Relaxed crystal structures

Lu24Cu7WO48 (P1), relaxed in r2SCAN+U:
{"group": "P1", "cell": {"a": 10.254, "b": 10.69, "c": 10.032, "alpha": 89.59, "beta": 63.58, "gamma": 88.79}, "sites": [["Lu", "1a", 0, 0, 0], ["Lu", "1a", 0.9917, 0.7157, 0.5048], ["Lu", "1a", 0.8736, 0.0081, 0.4347], ["Lu", "1a", 0.2455, 0.4738, 0.295], ["Lu", "1a", 0.2477, 0.2188, 0.7389], ["Lu", "1a", 0.1249, 0.5034, 0.6877], ["Lu", "1a", 0.5002, -0.0064, 0.5091], ["Lu", "1a", 0.505, 0.7169, 0.9845], ["Lu", "1a", 0.3776, 0.0061, 0.93], ["Lu", "1a", 0.7459, 0.4792, 0.788], ["Lu", "1a", 0.7487, 0.2187, 0.2372], ["Lu", "1a", 0.6213, 0.5037, 0.1885], ["Lu", "1a", 0.1243, 0.2312, 0.1554], ["Lu", "1a", 0.1207, 0.9688, 0.6069], ["Lu", "1a", -0.0049, 0.2536, 0.5608], ["Lu", "1a", 0.3706, 0.744, 0.3798], ["Lu", "1a", 0.3728, 0.4666, 0.8649], ["Lu", "1a", 0.2572, 0.7572, 0.7907], ["Lu", "1a", 0.6219, 0.2372, 0.6486], ["Lu", "1a", 0.6216, 0.9666, 0.1089], ["Lu", "1a", 0.4954, 0.2539, 0.0602], ["Lu", "1a", 0.8747, 0.7324, 0.9105], ["Lu", "1a", 0.8692, 0.4675, 0.3677], ["Lu", "1a", 0.7424, 0.7561, 0.3121], ["W", "1a", 0.1244, 0.7387, 0.1489], ["Cu", "1a", 0.3725, 0.2344, 0.3997], ["Cu", "1a", 0.6233, 0.7361, 0.6477], ["Cu", "1a", 0.8714, 0.2372, 0.9003], ["Cu", "1a", 0.247, -0.0141, 0.273], ["Cu", "1a", 0.497, 0.4884, 0.5245], ["Cu", "1a", 0.7476, -0.0149, 0.7733], ["Cu", "1a", -0.0006, 0.4854, 0.0243], ["O", "1a", 0.6752, 0.8716, 0.5191], ["O", "1a", 0.1757, 0.8499, 0.4135], ["O", "1a", 0.9655, 0.8294, 0.2964], ["O", "1a", 0.903, 0.8967, 0.6254], ["O", "1a", 0.9262, 0.615, 0.7063], ["O", "1a", 0.9416, 0.0992, 0.217], ["O", "1a", 0.9372, 0.367, 0.7688], ["O", "1a", 0.4381, 0.3537, 0.6532], ["O", "1a", 0.2141, 0.3316, 0.5352], ["O", "1a", 0.1577, 0.3944, 0.8791], ["O", "1a", 0.1843, 0.1244, 0.9459], ["O", "1a", 0.1926, 0.6045, 0.4821], ["O", "1a", 0.1812, 0.8741, 1.0068], ["O", "1a", 0.6975, 0.8503, 0.9006], ["O", "1a", 0.4642, 0.8235, 0.7966], ["O", "1a", 0.4131, 0.8822, 0.1291], ["O", "1a", 0.4242, 0.6105, 0.194], ["O", "1a", 0.4425, 0.1018, 0.7198], ["O", "1a", 0.4379, 0.3644, 0.2684], ["O", "1a", 0.9401, 0.353, 0.1552], ["O", "1a", 0.7142, 0.3326, 0.0378], ["O", "1a", 0.6563, 0.397, 0.3794], ["O", "1a", 0.684, 0.1238, 0.4458], ["O", "1a", 0.6911, 0.6043, 0.9819], ["O", "1a", 0.8021, 0.1209, 0.6482], ["O", "1a", 0.307, 0.1053, 0.532], ["O", "1a", 0.081, 0.0862, 0.4204], ["O", "1a", 0.0293, 0.1386, 0.7671], ["O", "1a", 0.0563, 0.8654, 0.8129], ["O", "1a", 0.059, 0.3512, 0.3547], ["O", "1a", 0.0627, 0.6183, 0.8923], ["O", "1a", 0.5717, 0.6003, 0.7761], ["O", "1a", 0.3413, 0.5768, 0.6727], ["O", "1a", 0.2801, 0.6454, 0.9993], ["O", "1a", 0.3006, 0.3744, 0.0803], ["O", "1a", 0.3218, 0.857, 0.589], ["O", "1a", 0.3155, 0.1205, 0.1334], ["O", "1a", 0.8051, 0.1069, 0.0308], ["O", "1a", 0.5894, 0.0748, 0.9188], ["O", "1a", 0.531, 0.139, 0.2635], ["O", "1a", 0.5577, 0.8681, 0.3162], ["O", "1a", 0.5612, 0.3504, 0.8527], ["O", "1a", 0.5501, 0.6221, 0.3936], ["O", "1a", 0.0659, 0.601, 0.2883], ["O", "1a", 0.8405, 0.5796, 0.1677], ["O", "1a", 0.7828, 0.6492, 0.4981], ["O", "1a", 0.8011, 0.3722, 0.5787], ["O", "1a", 0.8229, 0.8587, 0.1006]]}

Lu24Cu7CoO48 (P-1), relaxed in r2SCAN+U:
{"group": "P-1", "cell": {"a": 9.985, "b": 10.25, "c": 10.669, "alpha": 88.6, "beta": 89.66, "gamma": 63.45}, "sites": [["Lu", "1a", 0, 0, 0], ["Lu", "1e", 0.5, 0.5, 0], ["Lu", "2i", 0.0361, 0.5011, 0.2681], ["Lu", "2i", 0.0893, 0.6241, 0.9824], ["Lu", "2i", 0.1273, 0.1248, 0.2488], ["Lu", "2i", 0.1594, 0.627, 0.5182], ["Lu", "2i", 0.2151, 0.749, 0.2322], ["Lu", "2i", 0.2502, 0.25, 0.5002], ["Lu", "2i", 0.2848, 0.751, 0.7682], ["Lu", "2i", 0.3392, 0.8739, 0.4813], ["Lu", "2i", 0.3724, 0.3756, 0.7516], ["Lu", "2i", 0.4107, 0.876, 0.0178], ["Lu", "2i", 0.4638, 0.9989, 0.7318], ["Cu", "1b", 0, 0, 0.5], ["Cu", "2i", 0.1248, 0.1248, 0.7498], ["Cu", "2i", 0.25, 0.25, 0], ["Cu", "2i", 0.3753, 0.375, 0.2501], ["Co", "1h", 0.5, 0.5, 0.5], ["O", "2i", 0.0047, 0.8158, 0.1167], ["O", "2i", 0.0197, 0.7168, 0.3421], ["O", "2i", 0.0489, 0.306, 0.3818], ["O", "2i", 0.0757, 0.8186, 0.8675], ["O", "2i", 0.1063, 0.4085, 0.9075], ["O", "2i", 0.1201, 0.3104, 0.133], ["O", "2i", 0.1291, 0.9425, 0.366], ["O", "2i", 0.1459, 0.8411, 0.5909], ["O", "2i", 0.1722, 0.4319, 0.6319], ["O", "2i", 0.2022, 0.943, 0.1172], ["O", "2i", 0.2306, 0.5337, 0.1585], ["O", "2i", 0.2457, 0.4342, 0.3837], ["O", "2i", 0.2547, 0.0657, 0.6164], ["O", "2i", 0.2693, 0.9663, 0.8417], ["O", "2i", 0.2978, 0.5572, 0.8834], ["O", "2i", 0.3278, 0.0683, 0.368], ["O", "2i", 0.3555, 0.658, 0.4072], ["O", "2i", 0.3697, 0.5587, 0.6334], ["O", "2i", 0.3798, 0.1898, 0.867], ["O", "2i", 0.3938, 0.0916, 0.0925], ["O", "2i", 0.4242, 0.6815, 0.1323], ["O", "2i", 0.4513, 0.1942, 0.6184], ["O", "2i", 0.4799, 0.7831, 0.6578], ["O", "2i", 0.495, 0.6843, 0.8832]]}

Lu24Cu7VO48 (P1), relaxed in r2SCAN+U:
{"group": "P1", "cell": {"a": 10.237, "b": 10.682, "c": 9.995, "alpha": 89.74, "beta": 63.65, "gamma": 88.78}, "sites": [["Lu", "1a", 0, 0, 0], ["Lu", "1a", 0.9935, 0.7193, 0.4944], ["Lu", "1a", 0.8759, 0.0104, 0.4274], ["Lu", "1a", 0.2476, 0.4812, 0.2821], ["Lu", "1a", 0.2483, 0.2218, 0.7326], ["Lu", "1a", 0.1257, 0.5068, 0.6818], ["Lu", "1a", 0.5003, -0.0058, 0.5078], ["Lu", "1a", 0.5053, 0.7205, 0.9783], ["Lu", "1a", 0.3773, 0.0087, 0.926], ["Lu", "1a", 0.7475, 0.4836, 0.7792], ["Lu", "1a", 0.7489, 0.222, 0.2313], ["Lu", "1a", 0.6234, 0.5074, 0.1822], ["Lu", "1a", 0.1255, 0.2357, 0.1482], ["Lu", "1a", 0.1219, 0.9715, 0.6008], ["Lu", "1a", -0.0028, 0.2571, 0.5545], ["Lu", "1a", 0.3715, 0.7441, 0.3821], ["Lu", "1a", 0.3728, 0.4718, 0.8593], ["Lu", "1a", 0.2547, 0.7598, 0.7931], ["Lu", "1a", 0.623, 0.2407, 0.642], ["Lu", "1a", 0.6208, 0.97, 0.1036], ["Lu", "1a", 0.4971, 0.2578, 0.054], ["Lu", "1a", 0.8755, 0.7369, 0.9012], ["Lu", "1a", 0.8719, 0.4719, 0.3601], ["Lu", "1a", 0.747, 0.7597, 0.3043], ["V", "1a", 0.1339, 0.7472, 0.1474], ["Cu", "1a", 0.3734, 0.2382, 0.3935], ["Cu", "1a", 0.6246, 0.7394, 0.6412], ["Cu", "1a", 0.8726, 0.2399, 0.894], ["Cu", "1a", 0.2482, -0.0097, 0.2663], ["Cu", "1a", 0.4985, 0.4916, 0.5191], ["Cu", "1a", 0.7487, -0.0114, 0.7666], ["Cu", "1a", 0.0008, 0.4893, 0.0191], ["O", "1a", 0.6789, 0.8745, 0.5127], ["O", "1a", 0.1795, 0.851, 0.4017], ["O", "1a", 0.9711, 0.8318, 0.2831], ["O", "1a", 0.9053, 0.8992, 0.619], ["O", "1a", 0.9282, 0.619, 0.6983], ["O", "1a", 0.9424, 0.1043, 0.213], ["O", "1a", 0.9369, 0.3711, 0.764], ["O", "1a", 0.4385, 0.3574, 0.6479], ["O", "1a", 0.2149, 0.3329, 0.5334], ["O", "1a", 0.1585, 0.3982, 0.8733], ["O", "1a", 0.1838, 0.1257, 0.9402], ["O", "1a", 0.1924, 0.6061, 0.4749], ["O", "1a", 0.178, 0.874, 1.0091], ["O", "1a", 0.697, 0.8538, 0.894], ["O", "1a", 0.4652, 0.8278, 0.7893], ["O", "1a", 0.4102, 0.887, 0.1179], ["O", "1a", 0.427, 0.6168, 0.1889], ["O", "1a", 0.4432, 0.1058, 0.7154], ["O", "1a", 0.437, 0.3699, 0.2635], ["O", "1a", 0.9411, 0.3564, 0.1487], ["O", "1a", 0.7155, 0.3349, 0.0337], ["O", "1a", 0.658, 0.3999, 0.3739], ["O", "1a", 0.6835, 0.1252, 0.4395], ["O", "1a", 0.6929, 0.6074, 0.975], ["O", "1a", 0.8034, 0.124, 0.6413], ["O", "1a", 0.3101, 0.1073, 0.524], ["O", "1a", 0.0826, 0.0889, 0.4152], ["O", "1a", 0.0306, 0.143, 0.7573], ["O", "1a", 0.0568, 0.8697, 0.8091], ["O", "1a", 0.0621, 0.3571, 0.348], ["O", "1a", 0.0627, 0.6232, 0.8896], ["O", "1a", 0.5711, 0.6041, 0.7696], ["O", "1a", 0.3414, 0.5814, 0.6662], ["O", "1a", 0.278, 0.6521, 0.9996], ["O", "1a", 0.3021, 0.3777, 0.0719], ["O", "1a", 0.3204, 0.8591, 0.5873], ["O", "1a", 0.3163, 0.1257, 0.1279], ["O", "1a", 0.8074, 0.1087, 0.0239], ["O", "1a", 0.5903, 0.0787, 0.9123], ["O", "1a", 0.5319, 0.1444, 0.2535], ["O", "1a", 0.5567, 0.8711, 0.3112], ["O", "1a", 0.5632, 0.3553, 0.8463], ["O", "1a", 0.5539, 0.6251, 0.3886], ["O", "1a", 0.0721, 0.6108, 0.2734], ["O", "1a", 0.8432, 0.5835, 0.1631], ["O", "1a", 0.7849, 0.6518, 0.4922], ["O", "1a", 0.8029, 0.375, 0.5708], ["O", "1a", 0.8216, 0.8612, 0.0946]]}

Lu24Cu7NbO48 (P1), relaxed in r2SCAN+U:
{"group": "P1", "cell": {"a": 10.225, "b": 10.696, "c": 10.012, "alpha": 89.94, "beta": 63.83, "gamma": 89.05}, "sites": [["Lu", "1a", 0, 0, 0], ["Lu", "1a", 0.9827, 0.7144, 0.5015], ["Lu", "1a", 0.8724, 0.0111, 0.4245], ["Lu", "1a", 0.2482, 0.4794, 0.2834], ["Lu", "1a", 0.2508, 0.222, 0.7241], ["Lu", "1a", 0.1252, 0.5054, 0.6825], ["Lu", "1a", 0.5006, -0.0117, 0.5099], ["Lu", "1a", 0.5133, 0.7173, 0.965], ["Lu", "1a", 0.3751, 0.01, 0.9177], ["Lu", "1a", 0.7451, 0.479, 0.7798], ["Lu", "1a", 0.7495, 0.2235, 0.2276], ["Lu", "1a", 0.624, 0.5078, 0.1797], ["Lu", "1a", 0.1284, 0.2445, 0.131], ["Lu", "1a", 0.1168, 0.9709, 0.6021], ["Lu", "1a", -0.0021, 0.2562, 0.55], ["Lu", "1a", 0.3703, 0.7337, 0.3959], ["Lu", "1a", 0.3768, 0.4733, 0.8566], ["Lu", "1a", 0.2531, 0.7612, 0.7978], ["Lu", "1a", 0.6245, 0.2443, 0.63], ["Lu", "1a", 0.6281, 0.9714, 0.1024], ["Lu", "1a", 0.4973, 0.2564, 0.0508], ["Lu", "1a", 0.8755, 0.7325, 0.9073], ["Lu", "1a", 0.8755, 0.4724, 0.3559], ["Lu", "1a", 0.7529, 0.7595, 0.3015], ["Nb", "1a", 0.1755, 0.7727, 0.1667], ["Cu", "1a", 0.3755, 0.237, 0.3881], ["Cu", "1a", 0.625, 0.7384, 0.6346], ["Cu", "1a", 0.8738, 0.2384, 0.8893], ["Cu", "1a", 0.2436, -0.0024, 0.267], ["Cu", "1a", 0.501, 0.4927, 0.5164], ["Cu", "1a", 0.7456, -0.0141, 0.7669], ["Cu", "1a", 0.0025, 0.4907, 0.0154], ["O", "1a", 0.6865, 0.8777, 0.4968], ["O", "1a", 0.1829, 0.8372, 0.3741], ["O", "1a", 0.9765, 0.8372, 0.2818], ["O", "1a", 0.9037, 0.8973, 0.617], ["O", "1a", 0.9252, 0.6167, 0.7035], ["O", "1a", 0.9455, 0.1098, 0.2106], ["O", "1a", 0.939, 0.3683, 0.76], ["O", "1a", 0.4374, 0.3603, 0.645], ["O", "1a", 0.2166, 0.3316, 0.5284], ["O", "1a", 0.1599, 0.3967, 0.874], ["O", "1a", 0.1836, 0.1269, 0.9318], ["O", "1a", 0.1882, 0.6026, 0.4791], ["O", "1a", 0.1723, 0.8776, 1.0078], ["O", "1a", 0.6957, 0.8525, 0.8978], ["O", "1a", 0.4606, 0.8362, 0.7847], ["O", "1a", 0.3684, 0.8728, 0.1101], ["O", "1a", 0.4228, 0.623, 0.1895], ["O", "1a", 0.4443, 0.1093, 0.7092], ["O", "1a", 0.4409, 0.3703, 0.2598], ["O", "1a", 0.9388, 0.3593, 0.1439], ["O", "1a", 0.7171, 0.3349, 0.027], ["O", "1a", 0.6602, 0.3996, 0.3731], ["O", "1a", 0.6806, 0.126, 0.4326], ["O", "1a", 0.6917, 0.6042, 0.9744], ["O", "1a", 0.7971, 0.1223, 0.6414], ["O", "1a", 0.3132, 0.1052, 0.5169], ["O", "1a", 0.0817, 0.0829, 0.4234], ["O", "1a", 0.0315, 0.1418, 0.7503], ["O", "1a", 0.0514, 0.8699, 0.8105], ["O", "1a", 0.0647, 0.3544, 0.341], ["O", "1a", 0.067, 0.6225, 0.8859], ["O", "1a", 0.5702, 0.5982, 0.7719], ["O", "1a", 0.3437, 0.5847, 0.6595], ["O", "1a", 0.2866, 0.6593, 0.9952], ["O", "1a", 0.3069, 0.3816, 0.0689], ["O", "1a", 0.3114, 0.8594, 0.5869], ["O", "1a", 0.3119, 0.128, 0.1264], ["O", "1a", 0.8087, 0.1088, 0.0213], ["O", "1a", 0.5857, 0.0703, 0.9182], ["O", "1a", 0.5329, 0.1453, 0.2446], ["O", "1a", 0.5477, 0.8689, 0.3063], ["O", "1a", 0.5637, 0.3473, 0.8406], ["O", "1a", 0.5594, 0.6239, 0.3844], ["O", "1a", 0.0862, 0.6174, 0.2709], ["O", "1a", 0.8454, 0.5862, 0.154], ["O", "1a", 0.7943, 0.6461, 0.4791], ["O", "1a", 0.8068, 0.375, 0.5664], ["O", "1a", 0.8199, 0.8644, 0.0965]]}

Lu24Cu7TiO48 (P1), relaxed in r2SCAN+U:
{"group": "P1", "cell": {"a": 10.23, "b": 10.687, "c": 9.963, "alpha": 90.06, "beta": 63.93, "gamma": 88.54}, "sites": [["Lu", "1a", 0, 0, 0], ["Lu", "1a", 0.9885, 0.7283, 0.4705], ["Lu", "1a", 0.8798, 0.0245, 0.3957], ["Lu", "1a", 0.2493, 0.4983, 0.2487], ["Lu", "1a", 0.2516, 0.2366, 0.6994], ["Lu", "1a", 0.1298, 0.5205, 0.6516], ["Lu", "1a", 0.4994, 0.0021, 0.4875], ["Lu", "1a", 0.5104, 0.7353, 0.9435], ["Lu", "1a", 0.3806, 0.0258, 0.8933], ["Lu", "1a", 0.7505, 0.4947, 0.7497], ["Lu", "1a", 0.751, 0.2363, 0.1994], ["Lu", "1a", 0.6261, 0.5216, 0.1506], ["Lu", "1a", 0.1319, 0.2618, 0.0972], ["Lu", "1a", 0.117, 0.9918, 0.5833], ["Lu", "1a", 0.0039, 0.2709, 0.5183], ["Lu", "1a", 0.3739, 0.7544, 0.3547], ["Lu", "1a", 0.3769, 0.4918, 0.8288], ["Lu", "1a", 0.2523, 0.7756, 0.772], ["Lu", "1a", 0.6274, 0.2586, 0.6029], ["Lu", "1a", 0.6237, 0.9859, 0.0723], ["Lu", "1a", 0.501, 0.2736, 0.0208], ["Lu", "1a", 0.8771, 0.751, 0.872], ["Lu", "1a", 0.8769, 0.4869, 0.327], ["Lu", "1a", 0.7496, 0.7745, 0.2718], ["Ti", "1a", 0.1564, 0.7783, 0.1418], ["Cu", "1a", 0.3784, 0.2532, 0.3596], ["Cu", "1a", 0.6289, 0.754, 0.6071], ["Cu", "1a", 0.8794, 0.2524, 0.8607], ["Cu", "1a", 0.2548, 0.0078, 0.2283], ["Cu", "1a", 0.4999, 0.5068, 0.489], ["Cu", "1a", 0.7544, 0.0035, 0.7334], ["Cu", "1a", 0.0019, 0.5064, -0.0111], ["O", "1a", 0.6861, 0.8884, 0.4806], ["O", "1a", 0.1869, 0.84, 0.3112], ["O", "1a", 0.9668, 0.8571, 0.2352], ["O", "1a", 0.9151, 0.9108, 0.5848], ["O", "1a", 0.9302, 0.6303, 0.6701], ["O", "1a", 0.9485, 0.1301, 0.191], ["O", "1a", 0.9415, 0.3847, 0.7321], ["O", "1a", 0.4392, 0.374, 0.6167], ["O", "1a", 0.2192, 0.3476, 0.5011], ["O", "1a", 0.1613, 0.4114, 0.8488], ["O", "1a", 0.1802, 0.1363, 0.905], ["O", "1a", 0.1935, 0.6215, 0.4476], ["O", "1a", 0.1938, 0.8926, 0.9788], ["O", "1a", 0.7021, 0.8684, 0.8577], ["O", "1a", 0.4695, 0.8464, 0.7469], ["O", "1a", 0.4169, 0.9072, 0.076], ["O", "1a", 0.4303, 0.6336, 0.1579], ["O", "1a", 0.4466, 0.1254, 0.6856], ["O", "1a", 0.4396, 0.3866, 0.2322], ["O", "1a", 0.9385, 0.3745, 0.1163], ["O", "1a", 0.7201, 0.3475, 0.0003], ["O", "1a", 0.6601, 0.4133, 0.3456], ["O", "1a", 0.6814, 0.1343, 0.4056], ["O", "1a", 0.6953, 0.6211, 0.9439], ["O", "1a", 0.8063, 0.1389, 0.6079], ["O", "1a", 0.3182, 0.1213, 0.4895], ["O", "1a", 0.0902, 0.091, 0.3924], ["O", "1a", 0.0369, 0.1629, 0.7133], ["O", "1a", 0.0542, 0.8877, 0.7912], ["O", "1a", 0.0689, 0.3702, 0.3103], ["O", "1a", 0.0663, 0.6386, 0.8597], ["O", "1a", 0.5775, 0.6195, 0.7348], ["O", "1a", 0.3432, 0.5979, 0.6361], ["O", "1a", 0.2902, 0.6713, 0.9704], ["O", "1a", 0.3093, 0.3963, 0.0377], ["O", "1a", 0.3084, 0.8729, 0.5564], ["O", "1a", 0.3159, 0.1465, 0.095], ["O", "1a", 0.8214, 0.1205, -0.0092], ["O", "1a", 0.5972, 0.0935, 0.88], ["O", "1a", 0.5364, 0.1624, 0.2131], ["O", "1a", 0.5528, 0.8866, 0.2843], ["O", "1a", 0.5673, 0.37, 0.8115], ["O", "1a", 0.556, 0.6394, 0.3585], ["O", "1a", 0.0707, 0.6286, 0.246], ["O", "1a", 0.8429, 0.5994, 0.1308], ["O", "1a", 0.7888, 0.6658, 0.4598], ["O", "1a", 0.8095, 0.3894, 0.5365], ["O", "1a", 0.8134, 0.8743, 0.066]]}

Lu24Cu7FeO48 (P-1), relaxed in r2SCAN+U:
{"group": "P-1", "cell": {"a": 9.996, "b": 10.25, "c": 10.668, "alpha": 88.62, "beta": 89.64, "gamma": 63.42}, "sites": [["Lu", "1a", 0, 0, 0], ["Lu", "1e", 0.5, 0.5, 0], ["Lu", "2i", 0.036, 0.5011, 0.268], ["Lu", "2i", 0.0892, 0.6243, 0.9824], ["Lu", "2i", 0.1281, 0.1245, 0.2484], ["Lu", "2i", 0.158, 0.6274, 0.5181], ["Lu", "2i", 0.2152, 0.749, 0.2321], ["Lu", "2i", 0.2518, 0.2498, 0.4993], ["Lu", "2i", 0.2845, 0.751, 0.7682], ["Lu", "2i", 0.339, 0.8741, 0.4813], ["Lu", "2i", 0.371, 0.3761, 0.752], ["Lu", "2i", 0.4108, 0.8757, 0.0178], ["Lu", "2i", 0.4635, 0.9992, 0.7319], ["Cu", "1b", 0, 0, 0.5], ["Cu", "2i", 0.1248, 0.1248, 0.7497], ["Cu", "2i", 0.25, 0.25, 0.0001], ["Cu", "2i", 0.375, 0.375, 0.2501], ["Fe", "1h", 0.5, 0.5, 0.5], ["O", "2i", 0.0047, 0.8159, 0.1167], ["O", "2i", 0.0201, 0.7169, 0.3417], ["O", "2i", 0.0496, 0.3055, 0.3817], ["O", "2i", 0.0754, 0.8188, 0.8672], ["O", "2i", 0.1069, 0.4085, 0.9073], ["O", "2i", 0.1199, 0.3105, 0.1328], ["O", "2i", 0.1291, 0.9428, 0.366], ["O", "2i", 0.1461, 0.8411, 0.5906], ["O", "2i", 0.1718, 0.4318, 0.6315], ["O", "2i", 0.2023, 0.9426, 0.1168], ["O", "2i", 0.2307, 0.5337, 0.1582], ["O", "2i", 0.2443, 0.4346, 0.383], ["O", "2i", 0.2547, 0.0662, 0.6162], ["O", "2i", 0.2695, 0.9663, 0.8415], ["O", "2i", 0.2976, 0.5576, 0.8839], ["O", "2i", 0.3281, 0.0679, 0.3678], ["O", "2i", 0.3554, 0.6572, 0.4075], ["O", "2i", 0.3683, 0.5592, 0.6333], ["O", "2i", 0.3799, 0.1898, 0.8672], ["O", "2i", 0.3935, 0.0915, 0.0926], ["O", "2i", 0.4248, 0.6812, 0.1329], ["O", "2i", 0.4515, 0.1945, 0.6188], ["O", "2i", 0.4807, 0.7833, 0.6575], ["O", "2i", 0.4948, 0.6844, 0.883]]}

Lu24Cu7FeO48 (P-1), relaxed in r2SCAN:
{"group": "P-1", "cell": {"a": 9.994, "b": 10.252, "c": 10.665, "alpha": 88.57, "beta": 89.59, "gamma": 63.32}, "sites": [["Lu", "1a", 0, 0, 0], ["Lu", "1e", 0.5, 0.5, 0], ["Lu", "2i", 0.0355, 0.5011, 0.2677], ["Lu", "2i", 0.0895, 0.6242, 0.9825], ["Lu", "2i", 0.1275, 0.1246, 0.2487], ["Lu", "2i", 0.1584, 0.6268, 0.5177], ["Lu", "2i", 0.215, 0.7492, 0.2321], ["Lu", "2i", 0.2516, 0.2498, 0.4993], ["Lu", "2i", 0.2845, 0.7511, 0.768], ["Lu", "2i", 0.3394, 0.8739, 0.4817], ["Lu", "2i", 0.3725, 0.3759, 0.7512], ["Lu", "2i", 0.4107, 0.8757, 0.0176], ["Lu", "2i", 0.4639, 0.9993, 0.7321], ["Cu", "1b", 0, 0, 0.5], ["Cu", "2i", 0.1249, 0.1248, 0.7498], ["Cu", "2i", 0.25, 0.2501, 0], ["Cu", "2i", 0.3748, 0.375, 0.25], ["Fe", "1h", 0.5, 0.5, 0.5], ["O", "2i", 0.0044, 0.816, 0.1171], ["O", "2i", 0.0194, 0.7171, 0.3416], ["O", "2i", 0.0491, 0.3057, 0.3818], ["O", "2i", 0.0757, 0.8187, 0.8673], ["O", "2i", 0.1071, 0.4081, 0.9077], ["O", "2i", 0.1201, 0.3102, 0.1325], ["O", "2i", 0.1289, 0.9425, 0.3665], ["O", "2i", 0.1457, 0.8412, 0.5903], ["O", "2i", 0.1725, 0.4318, 0.6316], ["O", "2i", 0.2021, 0.9426, 0.1171], ["O", "2i", 0.2313, 0.5333, 0.1582], ["O", "2i", 0.2439, 0.4344, 0.3822], ["O", "2i", 0.2545, 0.0662, 0.6167], ["O", "2i", 0.2689, 0.9668, 0.8415], ["O", "2i", 0.2979, 0.5574, 0.8834], ["O", "2i", 0.3277, 0.0677, 0.3679], ["O", "2i", 0.3573, 0.6558, 0.4073], ["O", "2i", 0.3692, 0.5596, 0.6325], ["O", "2i", 0.3796, 0.1904, 0.8675], ["O", "2i", 0.3931, 0.0919, 0.0923], ["O", "2i", 0.4244, 0.6814, 0.1327], ["O", "2i", 0.4516, 0.194, 0.6186], ["O", "2i", 0.4816, 0.7834, 0.658], ["O", "2i", 0.495, 0.6842, 0.8826]]}

Lu24Cu7MoO48 (P1), relaxed in r2SCAN+U:
{"group": "P1", "cell": {"a": 10.233, "b": 10.712, "c": 9.997, "alpha": 89.8, "beta": 63.98, "gamma": 88.94}, "sites": [["Lu", "1a", 0, 0, 0], ["Lu", "1a", 0.9833, 0.7113, 0.5042], ["Lu", "1a", 0.8711, 0.0095, 0.427], ["Lu", "1a", 0.2507, 0.4761, 0.2851], ["Lu", "1a", 0.2536, 0.2191, 0.7236], ["Lu", "1a", 0.1284, 0.5052, 0.6849], ["Lu", "1a", 0.5013, -0.0143, 0.5086], ["Lu", "1a", 0.5146, 0.714, 0.9682], ["Lu", "1a", 0.3779, 0.0081, 0.9157], ["Lu", "1a", 0.7455, 0.4742, 0.7852], ["Lu", "1a", 0.7513, 0.2207, 0.2281], ["Lu", "1a", 0.6261, 0.5044, 0.1825], ["Lu", "1a", 0.1299, 0.2436, 0.1298], ["Lu", "1a", 0.1164, 0.9713, 0.6045], ["Lu", "1a", -0.0012, 0.2558, 0.5495], ["Lu", "1a", 0.374, 0.7274, 0.3995], ["Lu", "1a", 0.3782, 0.4694, 0.8534], ["Lu", "1a", 0.2522, 0.7595, 0.7971], ["Lu", "1a", 0.6229, 0.2453, 0.6256], ["Lu", "1a", 0.6317, 0.9712, 0.1028], ["Lu", "1a", 0.4986, 0.2547, 0.0501], ["Lu", "1a", 0.8761, 0.7309, 0.9084], ["Lu", "1a", 0.8685, 0.4663, 0.3579], ["Lu", "1a", 0.7496, 0.7554, 0.3019], ["Mo", "1a", 0.1762, 0.7737, 0.1687], ["Cu", "1a", 0.3774, 0.2354, 0.3874], ["Cu", "1a", 0.6255, 0.7346, 0.6355], ["Cu", "1a", 0.8758, 0.2368, 0.8878], ["Cu", "1a", 0.2432, -0.0036, 0.2675], ["Cu", "1a", 0.5006, 0.4904, 0.5183], ["Cu", "1a", 0.7454, -0.0164, 0.7675], ["Cu", "1a", 0.003, 0.488, 0.0172], ["O", "1a", 0.688, 0.8734, 0.4962], ["O", "1a", 0.1852, 0.8319, 0.3669], ["O", "1a", 0.9842, 0.8342, 0.2782], ["O", "1a", 0.9053, 0.8948, 0.617], ["O", "1a", 0.9252, 0.6148, 0.7062], ["O", "1a", 0.9482, 0.1065, 0.2114], ["O", "1a", 0.9428, 0.3663, 0.7587], ["O", "1a", 0.4299, 0.3545, 0.6543], ["O", "1a", 0.218, 0.3304, 0.5253], ["O", "1a", 0.1597, 0.3948, 0.8759], ["O", "1a", 0.1859, 0.123, 0.9317], ["O", "1a", 0.1869, 0.6006, 0.4793], ["O", "1a", 0.1688, 0.8746, 1.015], ["O", "1a", 0.6946, 0.8505, 0.9003], ["O", "1a", 0.4593, 0.8325, 0.7868], ["O", "1a", 0.3624, 0.868, 0.1106], ["O", "1a", 0.4244, 0.6192, 0.191], ["O", "1a", 0.4469, 0.1038, 0.7078], ["O", "1a", 0.4429, 0.368, 0.2588], ["O", "1a", 0.9415, 0.3547, 0.1413], ["O", "1a", 0.719, 0.3341, 0.0219], ["O", "1a", 0.6662, 0.3878, 0.3716], ["O", "1a", 0.6821, 0.1206, 0.4318], ["O", "1a", 0.6933, 0.6026, 0.9773], ["O", "1a", 0.7958, 0.1202, 0.6415], ["O", "1a", 0.3145, 0.1037, 0.5162], ["O", "1a", 0.0818, 0.0804, 0.4246], ["O", "1a", 0.0326, 0.1398, 0.7503], ["O", "1a", 0.0515, 0.8692, 0.8124], ["O", "1a", 0.0639, 0.3552, 0.3403], ["O", "1a", 0.0644, 0.6216, 0.8912], ["O", "1a", 0.5699, 0.5959, 0.7757], ["O", "1a", 0.3371, 0.5902, 0.6658], ["O", "1a", 0.2831, 0.6646, 1.004], ["O", "1a", 0.3079, 0.3809, 0.069], ["O", "1a", 0.3098, 0.8587, 0.5863], ["O", "1a", 0.3136, 0.1257, 0.1264], ["O", "1a", 0.8103, 0.1074, 0.0197], ["O", "1a", 0.5856, 0.067, 0.9196], ["O", "1a", 0.535, 0.1442, 0.2437], ["O", "1a", 0.5452, 0.869, 0.3055], ["O", "1a", 0.5643, 0.3443, 0.8397], ["O", "1a", 0.5668, 0.6244, 0.3772], ["O", "1a", 0.0962, 0.6238, 0.2663], ["O", "1a", 0.8471, 0.5817, 0.1579], ["O", "1a", 0.7989, 0.6437, 0.477], ["O", "1a", 0.8069, 0.3727, 0.5697], ["O", "1a", 0.8216, 0.8632, 0.0985]]}
